Relaxed structures: In2P2SnO8

In In2P2SnO8, every In atom was replaced by Al or Ga. Each began in the structure of In2P2SnO8, and the atoms and the lattice relaxed within its symmetry.

In2P2SnO8 (P-3), relaxed in r2SCAN+rVV10 (VASP):
{"group": "P-3", "cell": {"a": 4.877, "c": 9.857}, "sites": [["In", "2d", "1/3", "2/3", 0.3581], ["O", "2d", "1/3", "2/3", 0.6711], ["O", "6g", 0.0459, 0.357, 0.8764], ["P", "2d", "1/3", "2/3", 0.8249], ["Sn", "1a", 0, 0, 0]]}

In2P2SnO8 (P-3), relaxed in rev-vdW-DF2 (VASP):
{"group": "P-3", "cell": {"a": 4.937, "c": 9.901}, "sites": [["In", "2d", "1/3", "2/3", 0.3559], ["O", "2d", "1/3", "2/3", 0.6699], ["O", "6g", 0.0467, 0.357, 0.8759], ["P", "2d", "1/3", "2/3", 0.8246], ["Sn", "1a", 0, 0, 0]]}

In2P2SnO8 (P-3), relaxed in BEEF-vdW (VASP):
{"group": "P-3", "cell": {"a": 5.0, "c": 10.452}, "sites": [["In", "2d", "1/3", "2/3", 0.3421], ["O", "2d", "1/3", "2/3", 0.6864], ["O", "6g", 0.0546, 0.3579, 0.8813], ["P", "2d", "1/3", "2/3", 0.8327], ["Sn", "1a", 0, 0, 0]]}

Al2P2SnO8 (P-3), unstable to distortion according to a learned potential, relaxed in rev-vdW-DF2 (VASP):
{"group": "P-3", "cell": {"a": 4.849, "c": 10.85}, "sites": [["Al", "2d", "1/3", "2/3", 0.5427], ["O", "2d", "1/3", "2/3", 0.6999], ["O", "6g", 0.0406, 0.3545, 0.8852], ["P", "2d", "1/3", "2/3", 0.8446], ["Sn", "1a", 0, 0, 0]]}

Al2P2SnO8 (P-3), unstable to distortion according to a learned potential, relaxed in BEEF-vdW (VASP):
{"group": "P-3", "cell": {"a": 4.958, "c": 10.855}, "sites": [["Al", "2d", "1/3", "2/3", 0.543], ["O", "2d", "1/3", "2/3", 0.7004], ["O", "6g", 0.0542, 0.356, 0.8853], ["P", "2d", "1/3", "2/3", 0.845], ["Sn", "1a", 0, 0, 0]]}

Ga2P2SnO8 (P-3), unstable to distortion according to a learned potential, relaxed in rev-vdW-DF2 (VASP):
{"group": "P-3", "cell": {"a": 4.947, "c": 9.165}, "sites": [["Ga", "2d", "1/3", "2/3", 0.3635], ["O", "2d", "1/3", "2/3", 0.6432], ["O", "6g", 0.049, 0.3571, 0.8662], ["P", "2d", "1/3", "2/3", 0.8105], ["Sn", "1a", 0, 0, 0]]}

Ga2P2SnO8 (P-3), unstable to distortion according to a learned potential, relaxed in BEEF-vdW (VASP):
{"group": "P-3", "cell": {"a": 5.01, "c": 9.42}, "sites": [["Ga", "2d", "1/3", "2/3", 0.3566], ["O", "2d", "1/3", "2/3", 0.652], ["O", "6g", 0.0565, 0.3582, 0.8687], ["P", "2d", "1/3", "2/3", 0.8142], ["Sn", "1a", 0, 0, 0]]}

Ga2P2SnO8 (P-3), held on the lattice of In2P2SnO8, relaxed in r2SCAN+rVV10 (VASP):
{"group": "P-3", "cell": {"a": 4.877, "c": 9.858}, "sites": [["Ga", "2d", "1/3", "2/3", 0.3381], ["O", "2d", "1/3", "2/3", 0.6693], ["O", "6g", 0.0456, 0.3572, 0.8755], ["P", "2d", "1/3", "2/3", 0.8225], ["Sn", "1a", 0, 0, 0]]}

Ga2P2SnO8 (P-3), held on the lattice of In2P2SnO8, relaxed in rev-vdW-DF2 (VASP):
{"group": "P-3", "cell": {"a": 4.937, "c": 9.901}, "sites": [["Ga", "2d", "1/3", "2/3", 0.3367], ["O", "2d", "1/3", "2/3", 0.6683], ["O", "6g", 0.0461, 0.3573, 0.8751], ["P", "2d", "1/3", "2/3", 0.8223], ["Sn", "1a", 0, 0, 0]]}

Ga2P2SnO8 (P-3), held on the lattice of In2P2SnO8, relaxed in BEEF-vdW (VASP):
{"group": "P-3", "cell": {"a": 5.0, "c": 10.452}, "sites": [["Ga", "2d", "1/3", "2/3", 0.323], ["O", "2d", "1/3", "2/3", 0.6854], ["O", "6g", 0.0539, 0.3583, 0.8809], ["P", "2d", "1/3", "2/3", 0.8311], ["Sn", "1a", 0, 0, 0]]}
